Relaxed structures from a DFT study of these cases:
- a Si vacancy with added 2 H near the interface of Si3N4 on Si(001)
- a Si vacancy near the interface of Si3N4 on Si(001)

They can include metastable forms and reference structures, such as a clean host or a free molecule. Learned potentials proposed many of the starting structures, and made any amorphous part.

A periodic cell (H20N72Si162, charge +2), relaxed in r2SCAN:
254
Lattice="11.5491 0 0 0 11.5491 0 0.5542 0.4135 28.1478" pbc="T T T"
N 6.862 3.529 0.029
N 11.408 5.029 0.09
Si 6.57 8.952 0.051
N 6.565 10.64 0.129
H 0.102 5.998 0.259
N 4.039 3.935 0.462
N 4.159 0.222 0.574
Si 9.72 0.46 0.796
Si 9.931 4.555 0.979
Si 9.726 8.467 0.973
Si 2.482 3.461 1.144
Si 5.641 3.797 1.213
Si 2.552 11.521 1.241
Si 2.809 7.726 1.324
Si 5.647 11.416 1.415
Si 5.206 7.834 1.543
Si 9.969 2.368 2.219
Si 2.122 5.664 2.341
Si 9.77 6.389 2.373
Si 5.88 5.807 2.503
Si 9.629 10.206 2.483
Si 5.991 1.918 2.579
Si 2.156 9.635 2.578
Si 2.266 1.807 2.707
Si 5.71 9.676 2.93
Si 8.035 2.162 3.723
Si 0.179 6.051 3.696
Si 0.198 2.145 3.79
Si 7.868 6.047 3.759
Si 0.089 9.881 3.768
Si 3.961 5.769 3.882
Si 7.819 9.849 3.947
Si 4.144 1.93 4.056
Si 3.832 9.733 4.22
Si 0.174 4.109 5.108
Si 7.922 4.081 5.109
Si 0.154 7.918 5.14
Si 0.156 0.221 5.194
Si 7.886 0.269 5.222
Si 7.84 7.881 5.226
Si 4.038 3.927 5.298
Si 3.941 7.694 5.312
Si 3.995 0.12 5.493
Si 9.815 4.064 6.512
Si 9.786 7.847 6.542
Si 9.797 0.177 6.601
Si 2.052 4.034 6.557
Si 6.013 4.034 6.551
Si 2.008 7.843 6.602
Si 5.924 7.833 6.588
Si 2.001 0.199 6.687
Si 6.005 0.181 6.68
Si 9.799 2.156 7.908
Si 9.792 5.944 7.943
Si 9.795 9.753 7.936
Si 5.962 2.148 7.966
Si 2.019 2.156 7.974
Si 2.038 5.933 7.952
Si 5.954 5.928 7.954
Si 5.962 9.745 7.962
Si 2.052 9.758 7.964
Si 3.992 2.16 9.274
Si 7.888 2.15 9.307
Si 11.668 2.161 9.342
Si 7.858 5.947 9.323
Si 11.694 5.948 9.33
Si 3.994 5.968 9.273
Si 7.874 9.704 9.325
Si 11.696 9.725 9.337
Si 4.006 9.755 9.286
Si 3.986 0.178 10.544
Si 7.924 0.166 10.557
Si 11.686 0.164 10.58
Si 7.861 4.045 10.734
Si 3.955 4.078 10.654
Si 11.687 4.081 10.727
Si 4.001 7.843 10.706
Si 7.858 7.807 10.763
Si 11.725 7.816 10.761
Si 5.936 11.691 11.837
Si 2.067 0.18 11.892
Si 9.793 11.663 11.963
Si 2.078 4.131 12.08
Si 5.832 4.144 12.059
Si 9.78 4.074 12.104
Si 2.125 7.841 12.148
Si 5.892 7.822 12.122
Si 9.792 7.778 12.116
Si 6.178 2.091 13.024
Si 2.085 2.103 13.209
Si 9.841 2.054 13.256
Si 2.079 9.886 13.332
Si 5.984 9.867 13.293
Si 9.804 9.756 13.353
Si 5.854 5.93 13.636
Si 9.797 5.916 13.607
Si 2.141 5.944 13.65
H 3.329 2.115 14.03
Si 7.876 2 14.552
Si 11.757 2.021 14.592
Si 4.053 10.16 14.567
Si 7.878 9.733 14.678
Si 11.714 9.792 14.712
Si 7.811 5.846 14.936
Si 11.754 5.934 15.007
Si 4.008 6.035 15.23
H 4.332 1.675 15.603
Si 7.869 11.697 15.939
Si 4.131 8.351 15.982
Si 11.657 11.733 16.023
Si 7.838 3.74 16.08
Si 11.723 3.79 16.093
Si 4.082 0.34 16.235
Si 7.784 7.867 16.152
Si 11.833 7.997 16.246
H 9.602 9.804 17.139
Si 9.702 0.681 17.299
Si 9.79 3.147 17.29
Si 9.744 8.318 17.322
Si 1.991 0.269 17.421
Si 3.98 4.276 17.448
Si 2.346 8.713 17.39
Si 5.937 8.549 17.471
Si 6.086 11.674 17.454
Si 6.201 3.19 17.708
Si 1.75 3.301 17.786
N 6.16 10.114 18.239
N 2.112 10.27 18.263
N 6.352 1.535 18.493
N 1.594 1.644 18.514
N 2.76 7.427 18.515
N 5.642 7.352 18.698
N 9.8 3.993 18.88
N 1.275 4.55 18.945
H 6.407 6.706 18.867
H 11.574 7.187 18.881
H 6.921 10.064 18.931
N 6.696 4.336 18.969
N 4.008 5.036 19.246
Si 4.166 6.859 19.371
N 11.133 9.9 19.448
Si 9.927 11.163 19.429
Si 1.342 7.34 19.521
Si 9.822 8.72 19.63
Si 8.252 4.066 19.712
Si 11.296 4.252 19.784
Si 1.245 10.162 19.798
Si 0.77 1.367 20.091
N 8.748 10.081 20.137
Si 5.41 4.262 20.182
N 10.66 0.876 20.265
Si 6.459 1.665 20.253
Si 2.397 4.882 20.269
H 10.036 1.645 20.487
N 1.646 8.732 20.524
N 7.845 2.623 20.65
N 5.123 2.683 20.692
N 0.516 2.941 20.673
N 1.732 6.338 20.801
N 1.592 11.535 20.823
H 4.039 10.302 20.854
N 9.3 7.761 20.992
H 6.158 8.694 21.005
N 8.403 5.053 21.118
N 4.133 7.12 21.126
N 10.953 5.074 21.287
N 6.013 0.547 21.518
H 6.523 5.798 21.544
Si 2.572 7.729 21.519
N 5.767 5.126 21.604
Si 8.362 9.215 21.624
Si 9.606 6.162 21.709
N 6.634 9.205 21.747
N 3.119 4.369 21.757
N 4.005 10.391 21.872
Si 8.322 3.592 22.03
Si 11.262 3.497 22.07
Si 4.903 1.776 22.166
Si 4.287 5.699 22.205
Si 2.669 11.464 22.239
N 3.187 1.57 22.349
Si 5.715 10.557 22.31
N 9.804 2.779 22.402
H 11.604 8.8 22.534
Si 2.525 3.098 22.823
H 11.04 11.566 22.805
N 11.322 7.97 23.046
N 2.434 8.075 23.104
N 0.847 3.044 23.22
N 8.983 9.536 23.243
N 9.311 6.417 23.437
N 8.003 3.805 23.729
N 5.459 2.025 23.813
Si 9.838 8.082 23.849
N 2.119 10.831 23.807
N 10.912 11.519 23.816
N 8.239 0.938 23.861
Si 9.12 2.406 23.926
N 4.241 5.943 23.898
Si 1.122 7.425 23.928
N 6.07 10.813 24.009
N 1.382 5.78 24.063
H 4.462 7.917 24.236
Si 9.249 11.078 24.191
N 3.118 3.534 24.344
Si 2.69 9.24 24.322
Si 6.606 0.872 24.45
H 0.623 5.268 24.507
Si 8.408 5.326 24.5
Si 2.843 5.199 24.74
N 4.323 8.818 24.684
Si 12.001 2.741 24.845
Si 0.82 11.537 24.778
N 7.059 6.303 24.889
Si 5.513 5.641 25.019
N 10.297 2.506 25.086
Si 4.487 2.793 25.067
N 1.423 8.425 25.321
Si 5.575 9.762 25.299
N 1.317 1.485 25.528
N 10.116 8.397 25.565
N 5.251 4.14 25.785
N 11.964 4.093 25.89
N 8.827 10.836 25.864
N 9.13 4.882 26.025
N 11.915 10.708 26.149
N 6.587 1.003 26.19
N 3.938 1.734 26.311
Si 10.328 3.725 26.261
N 6.995 8.84 26.287
Si 11.684 9.031 26.269
Si 8.834 9.224 26.364
N 2.826 5.334 26.475
Si 6.779 7.077 26.45
N 4.752 10.577 26.52
N 5.2 6.52 26.563
Si 2.32 1.718 26.942
Si 5.044 0.631 27.001
H 4.048 10.033 27.003
Si 8.013 11.939 27.038
Si 4.452 5.062 27.068
Si 1.427 4.579 27.156
H 10.304 3.26 27.645
Si 8.588 5.081 27.692
N 7.797 6.581 27.696
Si 12.01 11.075 27.828
N 9.043 1.337 27.9
N 2.064 3.184 27.935
H 2.982 8.323 28.041
N 11.616 9.246 28.034
N 2.046 11.887 27.997
H 7.757 2.974 28.123
H 8.389 7.31 28.084
N 8.851 8.999 28.072

A periodic cell (H20N72Si162), relaxed in r2SCAN:
254
Lattice="11.5491 0 0 0 11.5491 0 0.5542 0.4135 28.1478" pbc="T T T"
N 6.866 3.536 0.027
Si 6.57 8.955 0.045
N 11.41 5.034 0.086
N 6.571 10.643 0.129
H 0.113 6 0.259
N 4.042 3.94 0.46
N 4.168 0.231 0.578
Si 9.723 0.466 0.789
Si 9.932 4.568 0.978
Si 9.724 8.471 0.972
Si 2.486 3.467 1.139
Si 5.644 3.807 1.208
Si 2.559 11.527 1.24
Si 2.822 7.74 1.317
Si 5.658 11.425 1.413
Si 5.215 7.846 1.544
Si 9.976 2.383 2.208
Si 2.134 5.678 2.328
Si 9.777 6.403 2.37
Si 5.888 5.819 2.496
Si 9.637 10.219 2.472
Si 5.999 1.933 2.572
Si 2.174 9.649 2.573
Si 2.276 1.82 2.701
Si 5.724 9.69 2.928
Si 8.043 2.19 3.71
Si 0.197 6.078 3.683
Si 0.211 2.177 3.774
Si 7.876 6.068 3.754
Si 0.107 9.908 3.752
Si 3.971 5.792 3.876
Si 7.834 9.87 3.944
Si 4.154 1.955 4.049
Si 3.848 9.755 4.217
Si 0.194 4.139 5.094
Si 7.937 4.107 5.104
Si 0.18 7.949 5.116
Si 0.176 0.254 5.17
Si 7.897 0.302 5.203
Si 7.858 7.902 5.221
Si 4.053 3.954 5.293
Si 3.958 7.719 5.309
Si 4.012 0.148 5.483
Si 6.029 4.064 6.547
Si 9.84 4.102 6.5
Si 9.822 7.879 6.514
Si 9.818 0.226 6.563
Si 2.068 4.065 6.552
Si 2.025 7.874 6.595
Si 5.941 7.864 6.584
Si 2.017 0.235 6.67
Si 6.022 0.218 6.667
Si 9.826 2.195 7.889
Si 2.058 5.968 7.949
Si 5.98 5.963 7.949
Si 9.831 5.99 7.924
Si 2.068 9.798 7.947
Si 5.984 9.787 7.949
Si 9.813 9.804 7.871
Si 2.044 2.186 7.968
Si 5.988 2.18 7.962
Si 4.015 2.191 9.271
Si 7.929 2.199 9.288
Si 11.693 2.193 9.331
Si 4.014 6.001 9.27
Si 7.907 6.002 9.295
Si 11.727 5.974 9.344
Si 4.024 9.813 9.269
Si 7.922 9.783 9.276
Si 11.692 9.781 9.286
Si 7.934 0.215 10.54
Si 4.023 0.219 10.56
Si 11.692 0.198 10.567
Si 4.015 4.109 10.653
Si 7.919 4.117 10.687
Si 11.739 4.088 10.748
Si 4.017 7.899 10.675
Si 7.897 7.895 10.699
Si 11.712 7.892 10.715
Si 5.994 0.259 11.832
Si 2.077 0.228 11.882
Si 5.944 4.171 11.987
Si 5.94 7.955 12.047
Si 9.809 11.699 11.951
Si 2.163 4.114 12.11
Si 9.819 4.085 12.098
Si 9.798 7.808 12.099
Si 2.105 7.94 12.075
Si 5.979 2.171 13.17
Si 2.083 2.084 13.27
Si 9.814 2.07 13.279
Si 9.789 9.783 13.333
Si 2.079 9.952 13.335
Si 5.956 9.983 13.283
Si 2.095 6.035 13.514
Si 5.933 6.036 13.463
Si 9.807 5.929 13.595
H 4.76 2.134 14.027
Si 7.851 2.018 14.531
Si 11.75 2.019 14.607
Si 4.029 10.418 14.585
Si 7.857 9.766 14.66
Si 11.697 9.795 14.696
Si 4.027 6.434 14.783
Si 7.798 5.855 14.912
Si 11.777 5.925 14.987
H 3.989 3.867 15.666
Si 4.119 8.534 15.918
Si 7.827 11.718 15.939
Si 11.626 11.714 16.026
Si 7.841 3.733 16.084
Si 11.767 3.777 16.12
Si 7.769 7.88 16.118
Si 11.836 7.986 16.224
Si 3.977 0.588 16.334
Si 3.996 2.941 16.841
H 9.612 9.787 17.144
Si 9.673 0.677 17.302
Si 9.803 3.158 17.279
Si 9.735 8.295 17.299
Si 5.911 8.522 17.445
Si 2.343 8.672 17.394
Si 1.934 11.735 17.468
Si 6.041 11.65 17.47
Si 6.233 3.061 17.725
Si 1.777 3.15 17.827
N 6.101 10.077 18.231
N 2.064 10.196 18.298
N 2.763 7.4 18.515
N 6.451 1.435 18.552
N 1.468 1.526 18.564
H 6.317 6.547 18.627
N 5.634 7.302 18.65
N 9.807 3.972 18.888
H 11.589 7.131 18.883
H 6.843 10.033 18.942
N 6.671 4.266 18.961
N 1.347 4.434 18.974
N 4.03 5.053 19.427
Si 4.174 6.786 19.37
Si 9.879 11.134 19.438
Si 1.358 7.292 19.527
N 11.092 9.873 19.474
Si 9.791 8.688 19.614
Si 8.242 4.034 19.708
Si 11.329 4.201 19.786
Si 1.206 10.106 19.828
Si 0.683 1.294 20.138
N 8.692 10.034 20.113
Si 5.375 4.247 20.184
Si 6.475 1.631 20.286
Si 2.491 4.848 20.26
N 10.576 0.8 20.365
H 9.962 1.58 20.579
N 1.614 8.681 20.553
N 5.124 2.645 20.697
N 7.846 2.605 20.683
N 0.454 2.87 20.697
N 1.765 6.291 20.799
H 4.01 10.228 20.884
N 1.542 11.479 20.869
N 9.292 7.739 20.995
N 8.401 5.038 21.109
H 6.097 8.594 21.113
N 4.169 7.145 21.157
N 10.964 5.053 21.282
Si 2.587 7.688 21.522
N 6.013 0.522 21.554
H 6.531 5.746 21.58
Si 8.335 9.185 21.61
N 5.79 5.059 21.657
Si 9.608 6.137 21.695
N 3.105 4.338 21.812
N 6.612 9.173 21.776
N 3.989 10.373 21.895
Si 8.297 3.596 22.042
Si 11.248 3.484 22.08
Si 4.885 1.76 22.167
Si 4.301 5.677 22.2
Si 2.649 11.441 22.249
Si 5.7 10.535 22.323
N 3.17 1.544 22.371
N 9.784 2.797 22.437
H 11.602 8.748 22.479
Si 2.511 3.08 22.845
H 11.032 11.559 22.807
N 11.315 7.959 23.048
N 2.425 8.056 23.111
N 0.828 3.025 23.237
N 8.972 9.529 23.232
N 9.303 6.405 23.43
N 5.444 2.016 23.821
N 7.978 3.805 23.751
Si 9.828 8.076 23.834
N 2.11 10.815 23.828
N 10.903 11.513 23.818
N 8.227 0.934 23.867
Si 9.099 2.41 23.944
N 4.235 5.931 23.905
Si 1.112 7.411 23.927
N 6.056 10.802 24.026
N 1.368 5.768 24.078
Si 9.238 11.072 24.18
H 4.45 7.904 24.255
Si 2.677 9.221 24.323
Si 6.591 0.864 24.448
N 3.095 3.514 24.377
H 0.609 5.252 24.515
Si 8.401 5.326 24.498
Si 2.838 5.189 24.736
N 4.309 8.804 24.706
Si 0.811 11.525 24.782
Si 11.983 2.727 24.856
N 7.054 6.303 24.895
Si 5.508 5.634 25.015
N 10.276 2.493 25.109
Si 4.479 2.787 25.072
N 1.411 8.408 25.327
Si 5.561 9.754 25.309
N 1.302 1.472 25.541
N 10.106 8.389 25.559
N 5.249 4.134 25.791
N 11.953 4.078 25.904
N 8.822 10.831 25.86
N 9.131 4.891 26.027
N 6.584 1.001 26.192
N 11.905 10.697 26.153
N 3.935 1.725 26.319
Si 10.316 3.723 26.269
N 6.989 8.837 26.293
Si 11.676 9.021 26.267
Si 8.83 9.22 26.358
N 2.821 5.334 26.477
Si 6.772 7.074 26.452
N 4.753 10.569 26.54
N 5.196 6.517 26.566
Si 2.316 1.713 26.943
Si 5.045 0.628 27.005
H 4.033 10.037 27.011
Si 8.014 11.938 27.031
Si 4.447 5.061 27.064
Si 1.425 4.576 27.155
H 10.283 3.273 27.658
Si 8.592 5.09 27.691
N 7.792 6.585 27.7
Si 12.011 11.069 27.828
N 9.045 1.337 27.893
N 2.064 3.183 27.936
H 2.996 8.344 28.035
N 11.616 9.238 28.035
N 2.049 11.882 28
H 7.758 2.981 28.117
H 8.384 7.317 28.082
N 8.851 9 28.068

A periodic cell (H20N72Si162, charge -1, net moment 1 μB), relaxed in r2SCAN:
254
Lattice="11.5491 0 0 0 11.5491 0 0.5542 0.4135 28.1478" pbc="T T T"
N 6.866 3.537 0.024
Si 6.569 8.954 0.043
N 11.408 5.033 0.08
N 6.568 10.642 0.124
H 0.121 5.994 0.265
N 4.042 3.939 0.457
N 4.166 0.229 0.573
Si 9.722 0.465 0.789
Si 9.931 4.569 0.976
Si 9.723 8.47 0.971
Si 2.486 3.468 1.137
Si 5.644 3.809 1.207
Si 2.558 11.528 1.239
Si 2.822 7.744 1.32
Si 5.657 11.425 1.411
Si 5.215 7.849 1.545
Si 9.975 2.384 2.208
Si 2.134 5.681 2.331
Si 9.777 6.403 2.369
Si 5.889 5.821 2.498
Si 9.637 10.219 2.473
Si 5.998 1.935 2.571
Si 2.173 9.653 2.576
Si 2.275 1.822 2.7
Si 5.724 9.694 2.929
Si 8.042 2.193 3.713
Si 0.197 6.082 3.686
Si 0.21 2.181 3.775
Si 7.876 6.073 3.758
Si 0.107 9.913 3.757
Si 3.972 5.796 3.879
Si 7.833 9.876 3.947
Si 4.153 1.958 4.05
Si 3.849 9.76 4.22
Si 0.193 4.143 5.098
Si 7.938 4.111 5.108
Si 0.18 7.952 5.122
Si 0.175 0.261 5.176
Si 7.899 0.307 5.21
Si 7.859 7.909 5.225
Si 4.054 3.957 5.296
Si 3.957 7.724 5.313
Si 4.012 0.153 5.487
Si 9.84 4.109 6.504
Si 9.821 7.887 6.522
Si 9.819 0.235 6.573
Si 2.069 4.07 6.557
Si 6.029 4.07 6.553
Si 2.026 7.878 6.602
Si 5.941 7.869 6.589
Si 2.017 0.241 6.675
Si 6.023 0.225 6.672
Si 9.827 2.206 7.9
Si 9.827 5.997 7.93
Si 9.819 9.814 7.883
Si 2.046 2.193 7.975
Si 5.99 2.187 7.97
Si 2.059 5.971 7.957
Si 5.977 5.969 7.957
Si 2.07 9.806 7.954
Si 5.984 9.794 7.954
Si 4.017 2.203 9.28
Si 7.927 2.21 9.301
Si 11.696 2.21 9.343
Si 4.015 6.008 9.282
Si 7.902 6.007 9.305
Si 11.72 5.984 9.344
Si 4.025 9.817 9.277
Si 7.925 9.783 9.28
Si 11.699 9.79 9.301
Si 7.939 0.217 10.541
Si 4.028 0.227 10.563
Si 11.704 0.212 10.578
Si 4.013 4.117 10.669
Si 7.9 4.126 10.709
Si 4.022 7.909 10.687
Si 7.892 7.901 10.708
Si 11.728 7.898 10.724
Si 11.742 4.11 10.758
Si 6.003 0.254 11.833
Si 2.089 0.244 11.898
Si 5.929 4.197 12.026
Si 9.812 11.702 11.954
Si 9.813 4.096 12.1
Si 2.152 4.176 12.118
Si 9.804 7.809 12.094
Si 2.114 7.927 12.098
Si 5.943 7.933 12.065
Si 2.054 2.135 13.246
Si 5.964 2.165 13.169
Si 9.8 2.076 13.282
Si 9.797 9.781 13.337
Si 2.101 9.956 13.339
Si 5.956 9.976 13.281
Si 5.85 6.061 13.517
Si 9.814 5.937 13.6
Si 2.206 6.073 13.58
H 4.737 2.075 14.013
Si 7.835 2.016 14.534
Si 11.735 2.025 14.604
Si 4.045 10.392 14.612
Si 7.86 9.759 14.659
Si 11.711 9.791 14.694
Si 7.781 5.861 14.881
Si 11.811 5.934 14.961
Si 4.055 6.214 15.082
H 3.941 3.671 15.545
Si 4.124 8.487 15.888
Si 7.827 11.71 15.939
Si 11.641 11.711 16.02
Si 7.836 3.746 16.073
Si 11.766 3.79 16.111
Si 7.76 7.87 16.117
Si 11.848 7.977 16.225
Si 4.001 0.522 16.362
Si 3.983 2.872 16.794
H 9.611 9.781 17.152
Si 9.682 0.677 17.289
Si 9.799 3.162 17.264
Si 9.735 8.287 17.284
Si 5.894 8.517 17.441
Si 2.367 8.667 17.386
Si 6.05 11.624 17.485
Si 1.946 11.716 17.472
Si 6.222 3.055 17.7
Si 1.779 3.138 17.807
N 6.127 10.058 18.252
N 2.061 10.182 18.31
N 6.448 1.432 18.548
N 2.766 7.402 18.527
N 1.47 1.516 18.562
H 6.301 6.525 18.594
N 5.642 7.298 18.662
N 9.804 3.967 18.883
H 11.587 7.126 18.883
H 6.893 10.002 18.936
N 6.663 4.254 18.952
N 1.349 4.421 18.967
N 4.028 5.047 19.43
Si 4.176 6.78 19.362
Si 9.879 11.131 19.427
Si 1.357 7.289 19.522
N 11.088 9.869 19.479
Si 9.789 8.682 19.599
Si 8.236 4.028 19.696
Si 11.329 4.194 19.774
Si 1.202 10.096 19.828
Si 0.682 1.287 20.129
N 8.691 10.031 20.106
Si 5.374 4.241 20.174
Si 6.471 1.629 20.276
Si 2.489 4.841 20.251
N 10.574 0.793 20.365
H 9.961 1.578 20.561
N 1.6 8.672 20.565
N 5.12 2.641 20.695
N 7.842 2.602 20.68
N 0.45 2.863 20.692
N 1.76 6.282 20.795
H 4.003 10.207 20.886
N 1.537 11.472 20.871
N 9.294 7.738 20.992
N 8.396 5.036 21.099
H 6.109 8.61 21.083
N 4.165 7.137 21.158
N 10.96 5.048 21.275
Si 2.582 7.675 21.519
N 6.013 0.52 21.552
H 6.523 5.743 21.569
Si 8.338 9.183 21.6
N 5.789 5.05 21.654
Si 9.604 6.133 21.683
N 3.099 4.333 21.81
N 6.613 9.169 21.772
N 3.988 10.368 21.895
Si 8.292 3.595 22.033
Si 11.245 3.481 22.071
Si 4.883 1.756 22.161
Si 4.299 5.67 22.191
Si 2.646 11.436 22.243
Si 5.7 10.533 22.314
N 3.168 1.539 22.372
N 9.78 2.798 22.434
H 11.601 8.721 22.448
Si 2.507 3.076 22.839
H 11.031 11.555 22.802
N 11.315 7.957 23.049
N 2.425 8.048 23.11
N 0.824 3.023 23.233
N 8.97 9.527 23.228
N 9.299 6.402 23.423
N 7.974 3.803 23.746
N 5.442 2.013 23.818
Si 9.826 8.074 23.826
N 2.109 10.811 23.826
N 10.901 11.512 23.814
N 8.225 0.932 23.865
Si 9.095 2.409 23.937
N 4.233 5.924 23.9
Si 1.111 7.408 23.926
N 6.055 10.798 24.02
N 1.365 5.765 24.079
H 4.451 7.904 24.246
Si 9.237 11.069 24.175
Si 2.676 9.217 24.317
Si 6.589 0.861 24.442
N 3.09 3.509 24.374
H 0.606 5.248 24.512
Si 8.399 5.324 24.491
Si 2.837 5.185 24.73
N 4.308 8.799 24.705
Si 0.809 11.521 24.777
Si 11.979 2.723 24.851
N 7.051 6.3 24.892
Si 5.505 5.63 25.01
N 10.272 2.491 25.104
Si 4.476 2.784 25.067
N 1.41 8.405 25.327
Si 5.559 9.751 25.303
N 1.299 1.47 25.538
N 10.104 8.386 25.554
N 5.247 4.13 25.788
N 11.95 4.072 25.903
N 8.82 10.828 25.855
N 9.129 4.89 26.022
N 11.902 10.695 26.149
N 6.582 0.998 26.187
N 3.933 1.721 26.315
Si 10.312 3.72 26.264
N 6.987 8.834 26.289
Si 11.673 9.018 26.263
Si 6.77 7.071 26.447
Si 8.828 9.217 26.354
N 2.819 5.33 26.472
N 4.753 10.566 26.536
N 5.194 6.513 26.562
Si 2.314 1.711 26.939
Si 5.044 0.625 27.002
H 4.033 10.034 27.007
Si 8.012 11.935 27.027
Si 4.446 5.058 27.061
Si 1.423 4.573 27.151
H 10.276 3.271 27.653
Si 8.592 5.09 27.687
N 7.791 6.584 27.695
Si 12.008 11.069 27.824
N 9.044 1.333 27.89
N 2.065 3.18 27.932
H 2.998 8.348 28.037
N 11.614 9.238 28.032
N 2.047 11.88 27.997
H 7.757 2.981 28.117
H 8.381 7.317 28.08
N 8.85 8.999 28.064
